Relaxed structures: F-43m CdTe(110) on C2/c LuNbO4(110)

3 cells of CdTe(110) on 3 of LuNbO4(110), with [001] along [1-12]; the film is strained by +0.7% and −1.7% in the plane and +0.5% along its normal. The learned potential PET-MAD placed the film on the substrate, for up to three pairs of terminations. DFT then relaxed up to 6 Å on each side of the interface, with the rest of the substrate held and the rest of the film rigid, and the same atoms of each slab alone.

The interface (30 Cd, 24 Lu, 24 Nb, 96 O and 30 Te atoms), relaxed in r2SCAN+rVV10:
204
Lattice="2.6825 5.9421 0 -12.3742 5.9421 0 0 0 56" pbc="T T F"
O -8.516 5.854 7.397
O -3.497 5.854 7.397
O 1.522 5.854 7.397
Lu -4.893 4.217 7.931
Lu 0.125 4.217 7.931
Lu -7.23 10.159 7.931
O -4.036 2.188 8.015
O 0.983 2.188 8.015
O -6.372 8.131 8.015
O -1.455 2.716 8.333
O -8.81 8.658 8.333
O -3.791 8.658 8.333
Nb -0.227 0.863 8.663
Nb -7.582 6.805 8.663
Nb -2.563 6.805 8.663
O -11.254 5.486 9.016
O -6.235 5.486 9.016
O -1.216 5.486 9.016
O -8.856 4.271 9.688
O -3.837 4.271 9.688
O 1.181 4.271 9.688
Nb -2.637 2.808 9.82
Nb -9.993 8.75 9.82
Nb -4.974 8.75 9.82
O -1.354 0.99 10.258
O -8.71 6.932 10.258
O -3.691 6.932 10.258
O -11.182 7.546 10.708
O -6.163 7.546 10.708
O -1.144 7.546 10.708
O -6.51 3.544 11.086
O -1.491 3.544 11.086
Lu -10.258 5.479 11.102
Lu -5.239 5.479 11.102
Lu -0.22 5.479 11.102
O -8.846 9.486 11.086
Lu -0.367 1.994 12.281
O -4.136 3.907 12.297
O 0.883 3.907 12.297
Lu -7.722 7.936 12.281
Lu -2.703 7.936 12.281
O -6.473 9.849 12.297
O -11.79 5.833 12.715
O -6.771 5.833 12.715
O -1.752 5.833 12.715
O -9.28 6.447 13.011
O -4.262 6.447 13.011
O 0.757 6.447 13.011
Nb -7.918 4.52 13.516
Nb -2.899 4.52 13.516
Nb -10.254 10.462 13.516
O -1.688 3.146 13.819
O -9.043 9.088 13.819
O -4.024 9.088 13.819
O -4.283 2.074 14.235
O 0.736 2.074 14.235
O -6.62 8.016 14.235
Nb -10.427 6.642 14.537
Nb -5.408 6.642 14.537
Nb -0.39 6.642 14.537
O -9.065 4.714 15.042
O -4.046 4.714 15.042
O 0.973 4.714 15.042
O -6.555 5.328 15.338
O -1.536 5.328 15.338
O -8.892 11.27 15.338
O -1.861 1.321 15.799
Lu -5.581 3.226 15.752
Lu -0.563 3.226 15.752
O -9.216 7.264 15.799
O -4.197 7.264 15.799
Lu -7.918 9.168 15.752
O 0.562 1.666 16.896
Lu -8.091 5.703 16.943
Lu -3.072 5.703 16.943
Lu 1.947 5.703 16.943
O -6.793 7.608 16.896
O -1.774 7.608 16.896
O -7.117 3.601 17.357
O -2.098 3.601 17.357
O -9.454 9.543 17.357
O -4.608 4.215 17.652
O 0.411 4.215 17.652
O -6.944 10.157 17.652
Nb -3.245 2.288 18.158
Nb -10.6 8.23 18.158
Nb -5.582 8.23 18.158
O -9.389 6.855 18.46
O -4.37 6.855 18.46
O 0.649 6.855 18.46
O -11.985 5.784 18.876
O -6.966 5.784 18.876
O -1.947 5.784 18.876
Nb -5.755 4.409 19.179
Nb -0.736 4.409 19.179
Nb -8.091 10.351 19.179
O -4.392 2.482 19.684
O 0.627 2.482 19.684
O -6.729 8.424 19.684
O -1.879 3.092 19.978
O -9.237 9.03 19.967
O -4.215 9.034 19.991
Lu -0.907 0.988 20.39
O -9.551 5.021 20.422
O 0.517 5.028 20.386
O -4.559 5.052 20.44
Lu -8.299 6.945 20.378
Lu -3.254 6.948 20.41
O -7.197 5.36 21.525
O -2.128 5.379 21.527
Lu -3.417 3.47 21.577
Lu -10.767 9.387 21.561
Lu -5.747 9.393 21.602
O -9.47 11.291 21.56
O -2.442 1.403 21.954
O -9.814 7.329 21.967
O -4.784 7.341 22.037
O 0.085 1.97 22.326
O -7.3 7.96 22.339
O -2.25 7.96 22.386
Nb -6.006 6.061 22.741
Nb -10.991 6.075 22.814
Nb -0.949 6.092 22.781
O 0.272 4.65 22.941
O -4.757 4.713 23.058
O -7.096 10.569 23.066
O -2.427 3.453 23.575
O -9.733 9.41 23.637
O -4.705 9.403 23.695
Nb -1.098 2.097 23.873
Nb -8.373 8.127 23.946
Nb -3.33 8.073 24.042
O -2.154 6.205 24.229
O -12.169 6.205 24.29
O -7.076 6.27 24.258
O 0.417 6.694 24.596
O -9.508 6.784 24.608
Lu 1.29 4.714 24.738
Lu -3.616 4.697 24.813
Lu -8.629 4.786 24.813
O -0.198 3.109 25.075
O -4.392 6.822 25.064
O -5.043 3.054 25.247
O -7.449 9.045 25.339
Te -7.019 5.937 27.437
Cd -4.336 6.774 27.388
Te -10.858 8.382 27.398
Cd -8.07 8.525 27.533
Te -2.605 4.496 27.656
Cd 0.081 4.588 28.326
Te -3.564 8.294 29.692
Te -7.579 10.295 29.731
Cd -3.535 2.992 29.822
Cd -11.381 6.949 29.76
Cd -7.508 4.869 29.937
Te 0.831 6.628 29.978
Te -2.711 4.453 32.135
Cd 0.058 4.953 32.135
Te -6.835 6.434 32.135
Cd -4.067 6.933 32.135
Te -10.96 8.415 32.135
Cd -8.191 8.914 32.135
Cd -3.345 2.972 34.455
Cd -7.47 4.953 34.455
Te 0.693 6.434 34.455
Cd -11.595 6.933 34.455
Te -3.432 8.415 34.455
Te -7.556 10.395 34.455
Te -2.711 4.453 36.774
Cd 0.058 4.953 36.774
Te -6.835 6.434 36.774
Cd -4.067 6.933 36.774
Te -10.96 8.415 36.774
Cd -8.191 8.914 36.774
Cd -3.345 2.972 39.094
Cd -7.47 4.953 39.094
Te 0.693 6.434 39.094
Cd -11.595 6.933 39.094
Te -3.432 8.415 39.094
Te -7.556 10.395 39.094
Te -2.711 4.453 41.414
Cd 0.058 4.953 41.414
Te -6.835 6.434 41.414
Cd -4.067 6.933 41.414
Te -10.96 8.415 41.414
Cd -8.191 8.914 41.414
Cd -3.345 2.972 43.734
Cd -7.47 4.953 43.734
Te 0.693 6.434 43.734
Cd -11.595 6.933 43.734
Te -3.432 8.415 43.734
Te -7.556 10.395 43.734
Te -2.683 4.503 46.003
Te -6.808 6.484 46.003
Te -10.933 8.465 46.003
Cd 0.089 5.018 46.138
Cd -4.036 6.999 46.138
Cd -8.16 8.979 46.138
Cd -3.521 2.535 47.757
Cd -7.645 4.516 47.757
Cd -11.77 6.497 47.757
Te 0.649 6.291 48.572
Te -3.476 8.272 48.572
Te -7.601 10.253 48.572

The strained slab of F-43m CdTe(110) alone (30 Cd and 30 Te atoms), relaxed in r2SCAN+rVV10:
60
Lattice="2.6825 5.9421 0 -12.3742 5.9421 0 0 0 34.56" pbc="T T F"
Te -2.784 4.345 6.642
Te -6.908 6.324 6.642
Te -11.031 8.307 6.642
Cd -0.144 4.552 7.456
Cd -4.269 6.534 7.456
Cd -8.391 8.513 7.456
Cd -3.338 3.078 9.077
Cd -7.463 5.057 9.078
Cd -11.587 7.038 9.077
Te 0.693 6.522 9.211
Te -3.431 8.503 9.211
Te -7.556 10.483 9.211
Te -2.727 4.491 11.481
Cd 0.042 4.99 11.481
Te -6.851 6.471 11.481
Cd -4.083 6.971 11.481
Te -10.976 8.452 11.481
Cd -8.207 8.952 11.481
Cd -3.361 3.01 13.801
Cd -7.486 4.99 13.801
Te 0.677 6.471 13.8
Cd -11.611 6.971 13.801
Te -3.448 8.452 13.8
Te -7.572 10.433 13.8
Te -2.727 4.491 16.12
Cd 0.042 4.99 16.12
Te -6.851 6.471 16.12
Cd -4.083 6.971 16.12
Te -10.976 8.452 16.12
Cd -8.207 8.952 16.12
Cd -3.361 3.01 18.44
Cd -7.486 4.99 18.44
Te 0.677 6.471 18.44
Cd -11.611 6.971 18.44
Te -3.448 8.452 18.44
Te -7.572 10.433 18.44
Te -2.727 4.491 20.76
Cd 0.042 4.99 20.76
Te -6.851 6.471 20.76
Cd -4.083 6.971 20.76
Te -10.976 8.452 20.76
Cd -8.207 8.952 20.76
Cd -3.361 3.01 23.08
Cd -7.486 4.99 23.08
Te 0.677 6.471 23.08
Cd -11.611 6.971 23.08
Te -3.448 8.452 23.08
Te -7.572 10.433 23.08
Te -2.699 4.541 25.349
Te -6.824 6.522 25.349
Te -10.949 8.503 25.349
Cd 0.073 5.056 25.484
Cd -4.052 7.036 25.484
Cd -8.176 9.017 25.484
Cd -3.537 2.573 27.103
Cd -7.661 4.554 27.103
Cd -11.786 6.534 27.103
Te 0.633 6.329 27.918
Te -3.492 8.31 27.918
Te -7.617 10.29 27.918
